Relaxed surfaces of Sc2GeN (P63/mmc)

Miller indices refer to the conventional cell with roughly a = 3.2 Å, c = 13.7 Å. A slab's termination, or an adsorbate's site, needn't be the most stable one. Unless it was free, the lattice is the bulk crystal's, which may come from another functional.

A (10-10) slab (8 Ge, 8 N and 16 Sc atoms), relaxed in r2SCAN:
32
Lattice="3.2397 0 0 0 13.4976 0 0 0 27.0577" pbc="T T F"
Ge 1.62 3.374 7.769
Sc 0 1.21 8.475
Sc 0 5.539 8.475
N 1.62 0.03 9.34
N 1.62 6.719 9.34
Sc 0 7.977 10.222
Sc 0 12.269 10.222
Ge 0 3.374 10.294
Ge 1.62 10.123 11.044
Sc 1.62 1.186 11.21
Sc 1.62 5.563 11.21
N 0 6.787 12.119
N 0 13.46 12.119
Ge 1.62 3.374 12.937
Sc 1.62 8.002 13.055
Sc 1.62 12.244 13.055
Sc 0 1.253 14.003
Sc 0 5.496 14.003
Ge 0 10.123 14.12
N 1.62 0.038 14.938
N 1.62 6.711 14.938
Sc 0 7.934 15.847
Sc 0 12.312 15.847
Ge 0 3.374 16.014
Sc 1.62 1.228 16.836
Sc 1.62 5.52 16.836
Ge 1.62 10.123 16.763
N 0 6.778 17.717
N 0 13.468 17.717
Sc 1.62 7.958 18.583
Sc 1.62 12.288 18.583
Ge 0 10.123 19.289

A (20-21) slab (16 Ge, 16 N and 32 Sc atoms), relaxed in r2SCAN with the first 28 atoms held:
64
Lattice="3.2397 0 0 1.6198 27.1406 0 0 0 27.9322" pbc="T T F"
Sc 1.62 18.445 11.636
Ge 1.62 2.68 11.878
N 3.24 12.845 11.994
Ge 1.62 23.011 12.11
Sc 1.62 7.246 12.352
Sc 3.24 0.436 12.585
N 3.24 19.558 12.692
Sc 1.62 11.539 12.799
Sc 3.24 4.73 13.031
Ge 1.62 16.105 13.273
N 3.24 26.27 13.389
Ge 3.24 9.296 13.506
Sc 1.62 20.671 13.748
Sc 3.24 13.862 13.98
N 1.62 5.843 14.087
Sc 1.62 24.964 14.194
Sc 3.24 18.155 14.426
Ge 3.24 2.39 14.668
N 1.62 12.555 14.785
Ge 3.24 22.721 14.901
Sc 3.24 6.956 15.143
Sc 1.62 0.146 15.376
N 1.62 19.268 15.482
Sc 3.24 11.249 15.589
Sc 1.62 4.439 15.822
Ge 3.24 15.815 16.064
N 1.62 25.98 16.18
Ge 1.62 9.006 16.296
Sc 3.24 5.293 7.618
Ge 1.62 16.668 8.02
N 1.62 6.31 8.491
Sc 3.24 14.425 8.486
Ge 3.24 2.905 8.943
Sc 3.24 18.769 8.929
N 1.62 13.176 9.239
Sc 3.24 7.499 9.563
Sc 1.62 0.75 9.835
N 1.62 19.84 9.926
Sc 3.24 11.842 10
Sc 1.62 4.96 10.27
Ge 3.24 16.405 10.483
Ge 1.62 9.59 10.569
N 1.62 26.632 10.613
Sc 3.24 20.968 10.962
Sc 1.62 14.166 11.218
N 3.24 6.13 11.299
Sc 3.24 25.278 11.387
Sc 3.24 20.397 16.512
N 3.24 5.657 16.812
Sc 1.62 13.58 16.769
Sc 3.24 24.655 16.957
Sc 1.62 17.866 17.209
Ge 1.62 2.149 17.341
N 3.24 12.261 17.55
Ge 1.62 22.431 17.69
Sc 1.62 6.632 17.859
Sc 1.62 26.996 18.124
N 3.24 19.004 18.238
Sc 1.62 11.005 18.301
Ge 3.24 8.759 18.756
N 3.24 25.686 18.917
Sc 1.62 20.074 19.231
Sc 1.62 24.436 19.68
Ge 3.24 22.187 20.135

A (10-11) slab (8 Ge, 8 N and 16 Sc atoms), relaxed in r2SCAN with the first 13 atoms held:
32
Lattice="3.2397 0 0 1.6198 13.7861 0 0 0 26.8219" pbc="T T F"
N 1.62 12.644 11.341
Sc 1.62 4.465 11.552
Sc 3.24 11.263 12.01
Ge 1.62 8.96 12.486
N 3.24 5.466 12.715
Ge 1.62 1.971 12.944
Sc 1.62 13.454 13.42
Sc 1.62 6.466 13.878
N 3.24 12.073 14.088
Sc 3.24 3.894 14.299
Sc 1.62 10.692 14.756
Ge 3.24 8.389 15.233
N 1.62 4.895 15.462
Ge 1.62 2.994 7.737
Sc 3.24 0.733 8.004
N 3.24 13.203 8.646
Sc 3.24 4.998 8.838
Sc 1.62 11.827 9.301
Ge 3.24 9.485 9.834
N 1.62 5.898 9.972
Ge 3.24 2.532 10.186
Sc 1.62 0.251 10.699
Sc 3.24 7.032 11.003
Ge 3.24 1.36 15.851
Sc 3.24 12.834 16.205
Sc 3.24 5.956 16.608
N 1.62 11.399 16.82
Sc 1.62 3.353 17.049
Sc 3.24 10.07 17.467
N 3.24 4.421 18.236
Ge 1.62 7.846 18.17
Sc 1.62 5.338 19.214

A (21-30) slab (20 Ge, 20 N and 40 Sc atoms), relaxed in r2SCAN with the first 32 atoms held:
80
Lattice="8.5713 0 0 0 13.4976 0 0 0 25.8578" pbc="T T F"
Sc 3.061 1.216 10.985
Sc 3.061 5.533 10.985
Ge 3.061 10.123 10.985
N 4.898 0 11.338
N 4.898 6.749 11.338
Ge 6.735 3.374 11.692
Sc 6.735 7.965 11.692
Sc 6.735 12.281 11.692
Sc 0 1.216 12.045
Sc 0 5.533 12.045
Ge 0 10.123 12.045
N 1.837 0 12.399
N 1.837 6.749 12.399
Ge 3.673 3.374 12.752
Sc 3.673 7.965 12.752
Sc 3.673 12.281 12.752
Sc 5.51 1.216 13.106
Sc 5.51 5.533 13.106
Ge 5.51 10.123 13.106
N 7.347 0 13.459
N 7.347 6.749 13.459
Ge 0.612 3.374 13.813
Sc 0.612 7.965 13.813
Sc 0.612 12.281 13.813
Sc 2.449 1.216 14.166
Sc 2.449 5.533 14.166
Ge 2.449 10.123 14.166
N 4.286 0 14.52
N 4.286 6.749 14.52
Ge 6.122 3.374 14.873
Sc 6.122 7.965 14.873
Sc 6.122 12.281 14.873
Ge 2.204 3.374 7.596
Sc 3.743 1.08 7.851
Sc 3.743 5.669 7.851
N 5.383 6.842 8.335
N 5.383 13.405 8.335
Sc 7.119 7.956 8.51
Sc 7.119 12.29 8.51
Ge 7.29 3.374 8.845
Sc 0.711 1.405 8.925
Sc 0.711 5.344 8.925
Ge 0.104 10.123 9.137
N 2.482 0.112 9.227
N 2.482 6.637 9.227
Ge 4.399 3.374 9.268
Sc 4.233 8.001 9.623
Sc 4.233 12.246 9.623
Ge 6.007 10.123 9.74
Sc 6.104 1.196 9.904
Sc 6.104 5.553 9.904
N 7.965 0.019 10.145
N 7.965 6.73 10.145
Sc 1.207 7.953 10.515
Sc 1.207 12.293 10.515
Ge 1.326 3.374 10.87
Ge 7.858 10.123 14.988
Sc 7.976 1.204 15.343
Sc 7.976 5.544 15.343
N 1.219 6.768 15.713
N 1.219 13.478 15.713
Sc 3.08 7.945 15.954
Sc 3.08 12.302 15.954
Ge 3.177 3.374 16.118
Sc 4.951 1.252 16.235
Sc 4.951 5.497 16.235
N 6.701 6.86 16.63
Ge 4.785 10.123 16.59
N 6.701 13.386 16.63
Ge 0.508 3.374 16.72
Sc 8.472 8.153 16.933
Sc 8.472 12.093 16.933
Ge 1.894 10.123 17.013
Sc 2.064 1.207 17.348
Sc 2.064 5.542 17.348
N 3.8 0.093 17.523
N 3.8 6.656 17.523
Sc 5.44 7.829 18.007
Sc 5.44 12.418 18.007
Ge 6.979 10.123 18.262
